Relaxed structures from a DFT study of these cases:
- an O vacancy with added N near the interface of amorphous Al2O3 on amorphous InGaZn4O7
- an O vacancy near the interface of amorphous Al2O3 on amorphous InGaZn4O7

They can include metastable forms and reference structures, such as a clean host or a free molecule. Learned potentials proposed many of the starting structures, and made any amorphous part.

A periodic cell (Al52Ga11In11NO154Zn44, net moment 1 μB), relaxed in HSE06:
273
Lattice="11 0 0 0 11 0 0 0 25.5228" pbc="T T T"
Al 3.627 1.349 0.018
Zn 3.575 4.396 0.035
Zn 0.559 1.342 0.183
O 5.522 3.887 0.158
O 8.563 7.759 0.158
Al 10.694 4.586 0.325
Zn 2.231 6.991 0.372
Zn 10.516 7.903 0.417
Zn 5.091 8.632 0.361
Ga 6.649 0.496 0.493
O 7.007 9.727 0.559
In 7.574 5.82 0.657
O 3.205 8.851 0.762
Zn 8.618 2.288 1.413
O 2.992 5.615 1.41
O 6.008 7.197 1.409
O 3.96 1.849 1.679
O 10.431 1.543 1.814
O 7.762 3.974 2.041
O 6.876 1.352 2.096
O 10.868 4.473 2.104
O 0.872 7.597 2.073
In 7.742 8.446 2.096
In 5.713 3.183 2.261
Zn 4.461 6.511 2.37
O 8.651 6.577 2.527
Zn 1.363 5.692 2.559
Zn 2.364 8.906 2.603
Zn 10.72 10.884 2.795
O 9.528 9.347 2.935
Ga 3.053 0.953 3.036
O 1.677 10.684 3.004
Zn 0.325 2.784 3.142
O 4.84 4.851 3.293
Zn 10.478 7.677 3.506
In 8.919 4.812 3.619
O 3.786 7.906 3.6
O 6.95 9.571 3.622
O 4.397 0.005 3.831
Zn 6.307 0.634 3.848
O 2.171 2.443 3.767
O 5.574 2.52 4.342
O 1.935 5.462 4.435
Zn 5.281 8.925 4.427
In 3.396 3.853 4.646
Ga 8.629 9.987 4.583
O 10.18 3.379 4.66
O 10.258 0.14 4.772
Zn 5.733 5.684 4.815
O 0.894 8.361 4.833
O 9.932 6.294 4.992
Zn 2.585 7.316 5.049
Zn 0.974 10.294 5.24
O 7.563 5 5.261
O 7.667 0.402 5.354
O 6.31 7.342 5.534
Zn 4.251 0.445 5.72
In 0.35 4.817 5.713
O 8.885 8.604 5.778
Zn 9.395 1.526 5.923
Ga 8.084 6.835 5.886
O 4.642 4.599 6.066
O 2.4 0.206 6.192
In 6.434 3.2 6.172
O 5.091 9.722 6.187
O 1.757 3.548 6.615
In 10.71 7.913 6.561
O 3.209 7.756 6.813
Zn 6.62 10.788 6.904
O 5.362 1.441 7.011
Zn 1.492 1.637 7.008
O 8.174 2.446 7.146
Zn 5.265 8.093 7.205
O 0.493 6.145 7.39
O 0.696 9.483 7.41
Zn 2.737 9.588 7.46
O 10.672 1.451 7.577
O 8.67 6.856 7.711
Zn 4.668 5.079 7.973
O 6.246 4.025 8.187
Zn 2.301 6.767 8.183
Zn 9.693 2.842 8.548
Ga 1.948 3.82 8.482
O 5.58 6.748 8.533
O 6.737 9.669 8.463
Zn 4.232 1.183 8.571
Zn 10.998 10.812 8.608
O 2.529 2.095 8.842
Zn 6.984 2.35 8.797
Zn 7.285 5.602 8.83
O 3.049 5.141 8.927
Zn 10.228 5.695 8.944
O 3.81 10.304 8.932
In 8.241 8.451 9.093
O 0.373 3.969 9.405
O 8.768 4.443 9.363
O 9.449 10.062 9.634
O 2.282 7.769 9.783
O 5.675 1.402 9.936
O 8.555 2.011 10.092
Zn 5.646 10.192 10.09
O 1.124 10.938 10.221
O 10.437 7.091 10.266
O 7.497 7.054 10.423
Zn 5.442 7.167 10.417
Ga 8.502 0.302 10.744
In 2.812 9.586 10.686
In 2.125 1.66 10.913
Ga 1.098 7.216 11.033
Ga 8.419 3.659 11.114
O 4.714 8.782 11.233
Zn 10.723 9.831 11.269
Ga 5.378 2.466 11.393
O 3.664 3.126 11.414
O 6.614 3.853 11.434
Zn 0.386 4.371 11.365
O 7.108 10.387 11.382
Zn 8.97 6.937 11.709
O 3.44 0.289 11.817
O 9.584 4.911 11.864
O 1.176 8.782 12.007
O 9.739 0.281 12.101
O 0.694 2.596 12.124
Zn 3.479 4.937 12.072
O 1.609 5.769 12.115
O 4.993 6.13 12.068
O 9.382 8.629 12.632
O 8.539 2.625 12.944
Zn 6.531 5.279 12.851
Ga 10.187 1.789 12.971
Zn 4.741 7.871 13.011
Zn 7.743 9.591 13.021
O 5.582 1.661 13.182
Al 4.057 0.546 13.412
O 8.043 6.238 13.67
Zn 0.018 8.668 13.659
Zn 9.723 5.31 13.796
O 2.982 7.591 13.894
Ga 7.165 2.39 14.139
N 3.01 4.574 14.122
Al 1.929 6.159 14.084
O 6.364 8.364 14.117
Zn 1.476 2.694 14.171
Zn 4.377 3.148 14.217
O 3.082 1.663 14.267
O 0.211 6.821 14.29
O 6.274 4.038 14.404
O 4.232 10.029 14.36
O 0.042 1.334 14.47
O 10.916 4.031 14.45
O 7.23 10.686 14.618
O 1.247 9.73 14.801
Al 2.844 8.98 14.95
Al 7.582 7.342 14.996
Al 5.805 9.8 15.259
Al 0.353 0.058 15.564
O 7.836 1.901 15.817
O 9.02 7.869 15.902
Al 8.13 0.191 16.018
O 4.358 5.693 16.003
O 1.799 5.992 16.002
O 9.724 10.452 15.99
Al 5.945 4.792 16.074
Al 0.191 6.791 16.086
O 4.643 3.242 16.229
Al 10.91 3.93 16.177
Al 3.024 4.432 16.179
O 6.79 6.41 16.235
O 1.605 3.259 16.274
O 5.365 0.19 16.577
O 3.166 8.433 16.585
O 10.144 5.514 16.676
O 6.336 8.914 16.706
O 0.945 0.574 17.05
O 7.442 4.205 17
Al 9.734 9.004 16.999
O 0.351 8.263 17.077
Al 4.904 1.787 17.189
O 9.926 2.994 17.23
Al 3.512 6.516 17.411
Al 1.676 2.009 17.549
Al 8.033 2.598 17.52
Al 8.599 5.391 17.594
Al 6.43 7.467 17.793
Al 1.935 8.686 17.847
O 7.753 10.965 17.752
O 3.33 1.538 17.977
O 3.095 4.759 17.95
Al 6.095 10.242 17.992
O 6.241 2.362 18.247
O 5.028 6.57 18.43
O 7.786 6.612 18.586
O 2.424 7.219 18.627
O 9.513 9.442 18.7
O 1.137 2.963 18.927
O 2.233 10.06 18.857
O 8.875 1.891 19.02
Al 10.249 3.099 19.095
O 9.175 4.578 19.139
O 5.993 8.822 19.089
Al 8.964 0.141 19.241
O 5.118 0.15 19.335
Al 3.357 0.347 19.283
Al 2.543 4.209 19.508
Al 5.776 3.116 19.749
O 3.976 3.121 20.112
O 6.465 4.714 20.072
O 1.15 5.307 20.069
Al 5.201 5.947 20.075
Al 10.028 8.513 20.086
Al 8.184 5.642 20.175
O 0.752 8.424 20.163
O 10.697 0.26 20.277
Al 2.04 6.972 20.336
Al 1.197 10.159 20.443
O 9.348 7.007 20.478
O 3.582 5.586 20.632
Al 5.06 8.648 20.579
O 7.785 10.837 20.564
O 2.467 0.427 20.811
Al 6.133 0.357 20.881
O 10.557 3.034 20.932
O 3.332 8.337 20.977
O 5.926 2.08 21.166
O 5.868 7.162 21.191
Al 0.584 4.371 21.42
Al 10.762 1.439 21.671
O 9.537 9.198 21.656
O 5.313 9.995 21.658
Al 4.272 2.638 21.854
O 2.203 3.769 22.03
O 8.378 5.562 22.035
O 1.849 6.644 22.134
Al 9.039 7.305 22.2
Al 8.43 10.502 22.232
O 0.961 10.086 22.375
O 9.252 1.145 22.529
Al 3.294 5.339 22.506
Al 2.361 0.33 22.601
Al 2.994 8.069 22.746
O 3.975 1.155 22.777
O 4.724 4.089 22.816
O 1.081 1.633 22.927
O 6.853 0.328 22.982
O 10.793 4.819 22.953
O 7.641 7.944 23.004
Al 5.987 7.218 23.083
O 4.225 6.825 23.157
Al 8.964 4.591 23.342
O 10.451 7.498 23.272
O 7.564 3.388 23.395
Al 10.628 9.313 23.376
Al 5.078 10.563 23.382
Al 7.907 1.669 23.544
O 3.273 9.844 23.475
Al 0.834 6.359 23.649
Al 1.655 3.275 23.764
O 8.975 9.954 23.896
Al 6.05 4.221 24.001
O 2.283 5.093 24.074
O 5.761 8.867 24.08
O 6.547 5.882 24.21
O 1.95 7.87 24.21
Al 7.707 8.894 24.547
O 3.025 2.745 24.751
Al 2.126 9.573 24.989
O 5.056 0.41 25.07
O 0.401 3.167 25.086
O 9.083 4.745 25.117
O 0.307 9.534 25.082
O 8.016 1.475 25.262
O 2.178 0.329 25.449
O 0.35 6.152 25.409

A periodic cell (Al52Ga11In11NO154Zn44, charge -1), relaxed in HSE06:
273
Lattice="11 0 0 0 11 0 0 0 25.5228" pbc="T T T"
Al 3.629 1.347 0.02
Zn 3.581 4.399 0.039
Zn 0.563 1.337 0.194
O 5.528 3.888 0.159
O 8.569 7.757 0.156
Al 10.697 4.587 0.326
Zn 2.235 6.991 0.369
Zn 10.521 7.907 0.428
Zn 5.092 8.625 0.354
Ga 6.651 0.492 0.493
O 7.012 9.725 0.552
In 7.575 5.815 0.657
O 3.207 8.848 0.755
Zn 8.62 2.275 1.423
O 2.993 5.619 1.413
O 6.001 7.196 1.404
O 3.971 1.844 1.68
O 10.434 1.54 1.82
O 7.77 3.965 2.045
O 6.876 1.343 2.097
O 10.873 4.477 2.105
O 0.87 7.604 2.084
In 7.745 8.444 2.091
In 5.719 3.182 2.268
Zn 4.461 6.513 2.381
O 8.623 6.566 2.517
Zn 1.361 5.701 2.564
Zn 2.375 8.916 2.602
Zn 10.751 10.879 2.808
O 9.534 9.353 2.92
Ga 3.059 0.957 3.043
O 1.695 10.695 2.951
Zn 0.325 2.785 3.143
O 4.835 4.849 3.298
Zn 10.49 7.699 3.537
In 8.918 4.817 3.626
O 3.788 7.915 3.606
O 6.948 9.577 3.607
O 2.175 2.451 3.762
O 4.394 0.018 3.859
Zn 6.301 0.643 3.865
O 5.613 2.53 4.34
O 1.941 5.479 4.438
Zn 5.299 8.914 4.442
Ga 8.624 9.999 4.563
O 10.181 3.375 4.66
In 3.38 3.861 4.665
O 10.26 0.145 4.769
Zn 5.733 5.673 4.823
O 0.882 8.37 4.867
O 9.947 6.283 4.973
Zn 2.581 7.343 5.061
O 7.57 5.015 5.273
O 7.676 0.404 5.356
Zn 0.917 10.283 5.357
O 6.293 7.337 5.539
In 0.353 4.819 5.709
O 8.889 8.59 5.714
Zn 4.245 0.407 5.758
Zn 9.404 1.536 5.926
Ga 8.068 6.85 5.893
O 4.645 4.59 6.073
O 2.396 0.189 6.228
In 6.439 3.192 6.184
O 5.149 9.724 6.195
O 1.775 3.55 6.594
In 10.672 7.899 6.593
O 3.212 7.795 6.819
Zn 6.654 10.794 6.934
O 5.37 1.436 7.016
Zn 1.511 1.641 7.039
O 8.183 2.447 7.147
Zn 5.279 8.118 7.241
O 0.503 6.144 7.383
O 0.634 9.511 7.409
Zn 2.69 9.584 7.538
O 10.681 1.459 7.577
O 8.704 6.919 7.705
Zn 4.677 5.073 7.984
O 6.257 4.03 8.185
Zn 2.309 6.78 8.175
Ga 1.952 3.837 8.47
O 5.577 6.747 8.541
O 6.791 9.651 8.481
Zn 4.248 1.196 8.591
Zn 9.706 2.858 8.553
Zn 10.983 10.838 8.656
O 2.541 2.116 8.835
Zn 7.004 2.364 8.815
O 3.046 5.164 8.906
Zn 7.281 5.63 8.852
Zn 10.22 5.711 8.94
O 3.833 10.316 8.941
In 8.331 8.491 9.19
O 8.761 4.469 9.347
O 0.364 3.993 9.361
O 2.214 7.882 9.709
O 9.483 10.136 9.738
O 5.699 1.396 9.942
O 8.569 2.042 10.091
Zn 5.708 10.201 10.106
O 10.384 7.164 10.211
O 1.163 10.978 10.228
O 7.493 7.074 10.439
Zn 5.439 7.157 10.432
In 2.845 9.62 10.716
Ga 8.552 0.386 10.873
In 2.137 1.697 10.936
Ga 1.058 7.293 10.978
Ga 8.42 3.682 11.118
O 4.738 8.795 11.232
Zn 0.415 4.424 11.336
Ga 5.397 2.481 11.392
O 3.687 3.133 11.369
O 6.605 3.898 11.386
Zn 10.791 10.007 11.406
O 7.154 10.406 11.419
Zn 8.966 6.953 11.734
O 9.596 4.945 11.836
O 3.438 0.312 11.864
O 1.602 5.845 12.018
O 1.185 8.816 12.016
O 0.705 2.671 12.089
O 4.957 6.127 12.067
O 9.791 0.43 12.217
Zn 3.439 4.894 12.172
O 9.412 8.644 12.658
Zn 6.507 5.294 12.838
O 8.466 2.616 12.877
Zn 4.747 7.865 13.018
Zn 7.766 9.58 13.05
Ga 10.221 2.012 13.134
O 5.61 1.669 13.156
Al 4.111 0.537 13.448
O 8.031 6.259 13.641
Zn 0.049 8.594 13.679
Zn 9.7 5.309 13.787
O 2.988 7.579 13.887
Ga 7.143 2.429 14.124
Zn 1.663 2.77 14.088
N 2.801 4.447 14.088
Al 1.978 6.121 14.071
O 6.369 8.329 14.14
Zn 4.341 3.201 14.226
O 0.208 6.702 14.278
O 4.264 9.976 14.343
O 0.291 1.302 14.394
O 3.212 1.587 14.429
O 10.474 3.727 14.401
O 6.262 4.071 14.397
O 7.235 10.642 14.634
O 1.254 9.653 14.843
Al 7.602 7.328 15.002
Al 2.871 8.951 14.959
Al 5.813 9.763 15.273
Al 0.418 0.057 15.54
O 7.82 1.895 15.786
O 9.058 7.87 15.88
Al 8.155 0.193 15.993
O 4.397 5.726 16.038
O 1.839 6.053 16.009
O 9.759 10.471 15.961
Al 10.77 3.785 16.101
Al 2.976 4.497 16.093
Al 5.93 4.774 16.092
Al 0.191 6.733 16.09
O 4.668 3.267 16.232
O 1.506 3.312 16.264
O 6.891 6.365 16.276
O 5.357 0.161 16.576
O 10.113 5.433 16.602
O 3.205 8.447 16.603
O 6.361 8.891 16.722
O 7.408 4.153 17.032
Al 9.773 9.015 16.973
O 0.942 0.575 17.057
Al 4.875 1.778 17.137
O 0.354 8.213 17.091
O 9.875 2.883 17.251
Al 3.538 6.5 17.424
Al 1.656 2.039 17.507
Al 7.992 2.541 17.54
Al 8.548 5.39 17.542
O 7.766 10.994 17.735
Al 6.447 7.463 17.822
Al 1.947 8.666 17.836
O 3.083 4.747 17.914
O 3.311 1.547 17.951
Al 6.103 10.242 17.987
O 6.206 2.308 18.243
O 5.043 6.577 18.464
O 7.797 6.604 18.606
O 2.444 7.213 18.635
O 9.518 9.444 18.681
O 2.218 10.048 18.849
O 1.124 2.952 18.923
O 8.824 1.899 19.092
Al 10.226 3.084 19.092
O 9.194 4.583 19.099
O 6.027 8.829 19.103
Al 8.961 0.142 19.245
O 5.09 0.121 19.329
Al 3.332 0.35 19.252
Al 2.526 4.191 19.46
Al 5.758 3.1 19.731
O 3.959 3.121 20.099
O 6.471 4.69 20.07
O 1.166 5.296 20.072
Al 5.215 5.932 20.094
Al 10.03 8.505 20.069
Al 8.212 5.624 20.156
O 0.754 8.415 20.169
O 10.69 0.255 20.274
Al 2.055 6.961 20.338
Al 1.194 10.152 20.431
O 9.372 6.993 20.474
O 3.592 5.586 20.643
Al 5.066 8.643 20.575
O 7.769 10.821 20.558
O 2.461 0.424 20.798
Al 6.113 0.347 20.855
O 10.556 3.032 20.934
O 3.339 8.333 20.981
O 5.901 2.065 21.155
O 5.874 7.159 21.202
Al 0.6 4.357 21.418
O 9.53 9.191 21.643
Al 10.758 1.435 21.667
O 5.316 9.99 21.66
Al 4.248 2.64 21.844
O 2.216 3.754 22.044
O 8.39 5.551 22.024
O 1.855 6.637 22.137
Al 9.045 7.299 22.189
Al 8.422 10.495 22.223
O 0.957 10.085 22.37
O 9.248 1.137 22.523
Al 3.3 5.335 22.507
Al 2.357 0.327 22.591
Al 3 8.064 22.746
O 3.963 1.156 22.777
O 4.728 4.082 22.816
O 1.076 1.629 22.927
O 6.854 0.323 22.993
O 10.806 4.81 22.953
O 7.65 7.931 23.006
Al 5.992 7.214 23.084
O 4.229 6.821 23.167
Al 8.972 4.585 23.336
O 10.454 7.494 23.265
O 7.57 3.381 23.394
Al 10.628 9.308 23.369
Al 5.08 10.565 23.378
Al 7.91 1.661 23.545
O 3.275 9.84 23.471
Al 0.838 6.357 23.648
Al 1.657 3.271 23.771
O 8.978 9.948 23.886
Al 6.054 4.214 23.998
O 2.287 5.092 24.08
O 5.766 8.863 24.076
O 6.552 5.874 24.207
O 1.951 7.868 24.207
Al 7.713 8.89 24.543
O 3.026 2.746 24.763
Al 2.127 9.572 24.984
O 5.057 0.407 25.069
O 0.402 3.164 25.092
O 9.088 4.745 25.112
O 0.308 9.531 25.077
O 8.021 1.471 25.264
O 2.18 0.329 25.438
O 0.352 6.154 25.411

A periodic cell (Al52Ga11In11NO154Zn44, charge +3), relaxed in HSE06:
273
Lattice="11 0 0 0 11 0 0 0 25.5228" pbc="T T T"
Zn 3.539 4.394 0.055
O 8.54 7.771 0.148
Zn 0.547 1.365 0.198
O 5.505 3.938 0.175
Al 10.669 4.599 0.333
Zn 5.077 8.655 0.348
Zn 2.195 7.017 0.402
Zn 10.487 7.923 0.442
Ga 6.624 0.499 0.492
O 6.969 9.726 0.55
In 7.552 5.834 0.679
O 3.187 8.87 0.756
Zn 8.602 2.301 1.402
O 2.978 5.626 1.413
O 5.995 7.213 1.393
O 3.936 1.885 1.655
O 10.421 1.565 1.82
O 6.854 1.359 2.095
O 7.764 3.977 2.062
O 10.858 4.484 2.118
O 0.875 7.607 2.09
In 7.728 8.458 2.1
In 5.722 3.202 2.26
Zn 4.459 6.524 2.361
O 8.643 6.59 2.539
Zn 1.362 5.692 2.581
Zn 2.379 8.908 2.609
Zn 10.668 10.901 2.77
Ga 3.058 0.98 3.014
O 9.525 9.342 2.958
O 1.666 10.702 3.007
Zn 0.335 2.798 3.156
O 4.883 4.886 3.3
Zn 10.499 7.69 3.527
In 8.945 4.823 3.623
O 3.795 7.91 3.612
O 6.955 9.565 3.652
O 4.39 0.016 3.812
Zn 6.312 0.629 3.839
O 2.181 2.444 3.805
O 5.525 2.535 4.357
O 1.966 5.451 4.45
Zn 5.275 8.937 4.44
In 3.468 3.859 4.614
Ga 8.643 9.976 4.619
O 10.216 3.398 4.692
O 10.276 0.141 4.782
Zn 5.775 5.724 4.826
O 0.959 8.396 4.851
O 9.973 6.323 5.019
Zn 1.081 10.354 5.035
Zn 2.635 7.29 5.081
O 7.591 5.002 5.273
O 7.664 0.403 5.359
O 6.372 7.366 5.578
Zn 4.237 0.495 5.684
In 0.394 4.827 5.735
Zn 9.403 1.527 5.92
Ga 8.148 6.832 5.909
O 8.937 8.627 5.858
O 4.66 4.636 6.081
O 2.383 0.196 6.202
In 6.445 3.22 6.177
O 4.99 9.723 6.202
In 10.8 7.947 6.568
O 1.796 3.569 6.703
Zn 1.485 1.666 6.944
O 3.275 7.649 6.865
Zn 6.579 10.778 6.87
O 5.358 1.446 6.998
O 8.197 2.454 7.153
Zn 5.333 8.088 7.223
O 0.561 6.138 7.432
Zn 2.855 9.559 7.39
O 10.703 1.433 7.591
O 8.706 6.803 7.744
O 0.862 9.272 7.673
Zn 4.698 5.139 7.954
O 6.255 4.023 8.211
Zn 2.298 6.815 8.278
O 6.705 9.611 8.403
Zn 4.233 1.168 8.546
Ga 1.98 3.81 8.542
Zn 0.075 10.771 8.545
Zn 9.716 2.818 8.557
O 5.625 6.748 8.584
Zn 7.018 2.343 8.783
Zn 7.329 5.566 8.844
Zn 10.279 5.686 8.949
O 2.597 2.12 8.963
In 8.238 8.436 9.029
O 3.848 10.285 8.951
O 3.142 5.082 9.132
O 8.832 4.425 9.414
O 0.43 3.959 9.486
O 9.476 10.024 9.573
O 5.688 1.4 9.902
O 2.52 7.57 9.999
Zn 5.66 10.205 10.044
O 8.599 1.98 10.113
O 1.155 10.899 10.202
O 10.563 6.996 10.348
O 7.572 7.048 10.433
Zn 5.564 7.271 10.444
Ga 8.557 0.253 10.71
In 2.842 9.569 10.677
In 2.097 1.62 10.94
Ga 8.488 3.623 11.136
Zn 3.534 5.156 11.122
Zn 10.756 9.747 11.132
Ga 1.185 7.156 11.15
O 4.753 8.824 11.29
O 7.139 10.355 11.306
Ga 5.461 2.432 11.366
O 6.686 3.825 11.439
Zn 0.421 4.34 11.425
O 3.801 3.243 11.668
Zn 9.049 6.885 11.693
O 3.379 0.3 11.883
O 9.629 4.857 11.979
O 4.989 6.096 12.027
O 1.195 8.782 12.002
O 9.794 0.172 12.082
O 0.707 2.544 12.188
O 1.736 5.665 12.188
O 9.323 8.572 12.627
Zn 6.568 5.264 12.804
Zn 7.672 9.515 12.946
Ga 10.199 1.671 12.951
O 8.585 2.563 12.992
Zn 4.626 7.811 12.978
O 5.645 1.53 13.082
Al 4.078 0.584 13.444
Zn 10.967 8.785 13.578
Zn 4.266 3.405 13.67
O 8.032 6.107 13.802
Zn 9.796 5.276 13.886
O 2.894 7.507 13.935
Ga 7.127 2.232 14.066
Al 1.727 6.062 14.09
O 6.312 8.31 14.077
O 3.24 1.881 14.248
Zn 1.484 2.628 14.224
O 6.187 3.887 14.323
O 0.138 6.957 14.268
O 0.558 4.452 14.431
O 4.166 10.033 14.392
O 10.989 1.417 14.55
N 3.438 5.061 14.574
O 7.172 10.677 14.554
O 1.212 9.787 14.752
Al 2.768 8.951 14.929
Al 7.475 7.276 15.023
Al 5.779 9.735 15.198
Al 0.276 0.041 15.559
O 4.029 5.402 15.584
O 7.816 1.878 15.833
O 9.632 10.439 15.915
Al 8.038 0.158 15.986
Al 6.158 4.516 16.001
Al 10.895 7.039 16.021
O 8.96 7.823 15.961
O 6.435 6.28 16.09
O 1.541 6.038 16.222
O 1.864 3.171 16.265
Al 0.517 4.472 16.262
O 10.063 5.593 16.538
O 5.434 0.085 16.56
O 5.002 3.195 16.558
O 3.03 8.336 16.56
O 6.391 8.805 16.629
O 7.664 4.161 16.893
Al 9.598 9.078 17.032
O 0.847 0.527 17.073
Al 3.357 3.299 17.128
O 0.246 8.417 17.066
O 10.634 3.294 17.3
Al 3.077 6.381 17.381
Al 5.19 1.556 17.46
Al 1.003 2.138 17.504
Al 7.992 2.542 17.52
Al 8.677 5.401 17.602
Al 6.221 7.336 17.681
O 7.727 10.939 17.742
O 3.442 1.685 17.892
Al 1.853 8.729 17.853
Al 6.115 10.102 17.955
O 3.023 4.671 18.096
O 4.801 6.433 18.238
O 6.46 2.354 18.443
O 7.652 6.567 18.447
O 2.244 7.226 18.648
O 9.158 1.912 18.71
O 9.469 9.505 18.718
O 2.235 10.114 18.825
O 5.755 8.734 18.992
O 1.27 2.824 19.117
O 9.143 4.614 19.14
Al 9.035 0.205 19.234
O 5.123 0.268 19.181
Al 3.28 0.476 19.226
Al 10.357 3.269 19.157
Al 2.5 4.153 19.786
Al 5.83 3.17 19.86
O 6.409 4.798 20.042
Al 5.077 5.98 19.972
O 1.015 5.301 20.058
Al 9.973 8.574 20.092
O 4.031 3.096 20.161
Al 8.09 5.698 20.153
O 0.692 8.479 20.157
O 10.686 0.312 20.277
Al 1.913 6.999 20.357
O 9.198 7.096 20.403
Al 1.188 10.196 20.45
O 7.803 10.949 20.514
O 3.503 5.584 20.624
Al 4.939 8.658 20.565
Al 6.138 0.391 20.834
O 2.473 0.45 20.799
O 10.478 3.093 20.962
O 3.23 8.348 20.974
O 5.774 7.174 21.114
O 5.978 2.099 21.228
Al 0.478 4.452 21.481
O 9.495 9.242 21.648
O 5.268 10.046 21.559
Al 10.744 1.483 21.685
Al 4.332 2.617 21.913
O 2.137 3.83 21.935
O 8.371 5.584 21.992
O 1.776 6.642 22.133
Al 8.994 7.337 22.172
Al 8.41 10.543 22.229
O 0.926 10.13 22.368
O 9.23 1.179 22.531
Al 3.255 5.358 22.514
Al 2.344 0.348 22.599
O 3.975 1.142 22.778
O 4.692 4.107 22.819
Al 2.941 8.081 22.753
O 6.834 0.324 22.949
O 1.084 1.681 22.9
O 10.723 4.858 23.007
O 7.591 7.971 22.96
O 4.184 6.839 23.125
Al 5.947 7.231 23.053
O 10.414 7.526 23.236
O 7.516 3.412 23.392
Al 8.886 4.64 23.364
Al 10.597 9.34 23.385
Al 5.06 10.566 23.356
Al 7.87 1.692 23.541
O 3.244 9.848 23.452
Al 0.783 6.386 23.673
Al 1.637 3.292 23.761
O 8.944 9.971 23.89
Al 6.016 4.254 24.019
O 2.241 5.085 24.05
O 5.72 8.885 24.04
O 6.543 5.906 24.171
O 1.916 7.873 24.215
Al 7.68 8.9 24.532
O 3.036 2.76 24.704
Al 2.103 9.588 24.99
O 5.041 0.418 25.052
O 0.398 3.187 25.093
O 9.044 4.752 25.139
O 0.284 9.544 25.084
O 7.98 1.488 25.256
O 2.159 0.352 25.42
O 0.317 6.174 25.423
Al 3.615 1.363 25.519
